Relaxed crystal structures

ScOs2 (P63/mmc), relaxed in r2SCAN:
{"group": "P6_3/mmc", "cell": {"a": 5.182, "c": 8.521}, "sites": [["Sc", "4f", "1/3", "2/3", 0.0673], ["Os", "6h", 0.8265, 0.653, 0.25], ["Os", "2a", 0, 0, 0]]}

LaOs2 (P63/mmc), relaxed in r2SCAN:
{"group": "P6_3/mmc", "cell": {"a": 5.337, "c": 9.326}, "sites": [["La", "4f", "1/3", "2/3", 0.065], ["Os", "6h", 0.8309, 0.6618, 0.25], ["Os", "2a", 0, 0, 0]]}

Zr2Os3Al (P63/mmc), relaxed in r2SCAN:
{"group": "P6_3/mmc", "cell": {"a": 5.327, "c": 8.158}, "sites": [["Zr", "4f", "1/3", "2/3", 0.0624], ["Os", "6h", 0.8293, 0.6586, 0.25], ["Al", "2a", 0, 0, 0]]}

Sc2OsAl3 (P63/mmc), no spin, relaxed in r2SCAN:
{"group": "P6_3/mmc", "cell": {"a": 5.258, "c": 8.578}, "sites": [["Sc", "4f", "1/3", "2/3", 0.0543], ["Al", "6h", 0.8355, 0.671, 0.25], ["Os", "2a", 0, 0, 0]]}

Nb2OsAl3 (P63/mmc), relaxed in r2SCAN:
{"group": "P6_3/mmc", "cell": {"a": 5.139, "c": 8.137}, "sites": [["Nb", "4f", "1/3", "2/3", 0.0717], ["Al", "6h", 0.8318, 0.6636, 0.25], ["Os", "2a", 0, 0, 0]]}

Hf2OsAl3 (P63/mmc), no spin, relaxed in r2SCAN:
{"group": "P6_3/mmc", "cell": {"a": 5.214, "c": 8.492}, "sites": [["Hf", "4f", "1/3", "2/3", 0.0559], ["Al", "6h", 0.8333, 0.6666, 0.25], ["Os", "2a", 0, 0, 0]]}

Lu2Os3Al (P63/mmc), relaxed in r2SCAN:
{"group": "P6_3/mmc", "cell": {"a": 5.355, "c": 8.393}, "sites": [["Lu", "4f", "1/3", "2/3", 0.0667], ["Os", "6h", 0.8283, 0.6566, 0.25], ["Al", "2a", 0, 0, 0]]}

Mg2OsIr3 (P63/mmc), no spin, relaxed in r2SCAN:
{"group": "P6_3/mmc", "cell": {"a": 5.253, "c": 8.093}, "sites": [["Mg", "4f", "1/3", "2/3", 0.0685], ["Ir", "6h", 0.8257, 0.6514, 0.25], ["Os", "2a", 0, 0, 0]]}

Lu2Os3Al (P63/mmc), no spin, relaxed in r2SCAN:
{"group": "P6_3/mmc", "cell": {"a": 5.333, "c": 8.431}, "sites": [["Lu", "4f", "1/3", "2/3", 0.0669], ["Os", "6h", 0.8285, 0.657, 0.25], ["Al", "2a", 0, 0, 0]]}

LuOs2 (P63/mmc), relaxed in r2SCAN:
{"group": "P6_3/mmc", "cell": {"a": 5.239, "c": 8.721}, "sites": [["Lu", "4f", "1/3", "2/3", 0.066], ["Os", "6h", 0.8274, 0.6548, 0.25], ["Os", "2a", 0, 0, 0]]}
